Relaxed crystal structures

Ir2O3 (R-3c), relaxed in HSE06:
{"group": "R-3c", "cell": {"a": 5.19, "c": 13.946}, "sites": [["Ir", "12c", 0, 0, 0.1508], ["O", "18e", 0.2983, 0, 0.25]]}

Ru2O3 (R-3c), relaxed in HSE06:
{"group": "R-3c", "cell": {"a": 5.249, "c": 13.013}, "sites": [["Ru", "12c", 0, 0, 0.159], ["O", "18e", 0.3187, 0, 0.25]]}
